Relaxed surfaces of La2Ti2O7 (Cmc21)

Miller indices refer to the conventional cell with roughly a = 3.9 Å, b = 25.6 Å, c = 5.6 Å. A slab's termination, or an adsorbate's site, needn't be the most stable one. Unless it was free, the lattice is the bulk crystal's, which may come from another functional.

A (010) slab (4 La, 14 O and 4 Ti atoms), relaxed in r2SCAN+rVV10:
22
Lattice="3.9094 0 0 0 5.546 0 0 0 26.8231" pbc="T T F"
O 0 4.478 7.884
O 0 1.801 8.269
La 1.955 3.221 8.644
Ti 0 0.247 9.121
O 1.955 0.038 9.473
O 0 3.854 10.488
O 0 1.043 11.031
Ti 0 2.74 11.923
La 1.955 5.505 12.014
O 1.955 2.668 12.135
O 0 4.273 13.167
O 0 1.5 13.656
O 1.955 5.441 14.688
La 1.955 2.732 14.809
Ti 0 5.513 14.9
O 0 3.816 15.792
O 0 1.081 16.335
O 1.955 2.811 17.35
Ti 0 3.02 17.702
La 1.955 0.448 18.179
O 0 4.574 18.554
O 0 1.705 18.939

A (010) slab (8 La, 28 O and 8 Ti atoms), relaxed in r2SCAN+rVV10 with the first 24 atoms held:
44
Lattice="3.9094 0 0 0 5.546 0 0 0 39.5472" pbc="T T F"
O 0 4.258 13.141
O 0 1.485 13.682
O 1.955 5.426 14.68
La 1.955 2.76 14.761
Ti 0 0.016 14.948
O 0 3.802 15.763
O 0 1.079 16.388
O 1.955 2.792 17.328
Ti 0 3.004 17.569
La 1.955 0.448 18.542
O 0 4.479 18.579
O 0 1.803 19.003
O 1.955 4.576 20.544
O 1.955 1.706 20.968
La 0 3.221 21.005
Ti 1.955 0.231 21.979
O 0 0.019 22.219
O 1.955 3.852 23.16
O 1.955 1.029 23.784
Ti 1.955 2.789 24.599
La 0 5.533 24.786
O 0 2.653 24.867
O 1.955 4.258 25.865
O 1.955 1.485 26.406
O 0 4.487 7.874
O 0 1.803 8.265
La 1.955 3.231 8.621
Ti 0 0.252 9.122
O 1.955 0.033 9.472
O 0 3.837 10.463
O 0 1.03 11.036
Ti 0 2.751 11.902
La 1.955 5.519 12.029
O 1.955 2.641 12.129
O 0 5.414 27.418
La 0 2.746 27.518
Ti 1.955 5.524 27.646
O 1.955 3.803 28.511
O 1.955 1.064 29.084
O 0 2.806 30.075
Ti 1.955 3.025 30.425
La 0 0.458 30.927
O 1.955 4.576 31.282
O 1.955 1.714 31.673
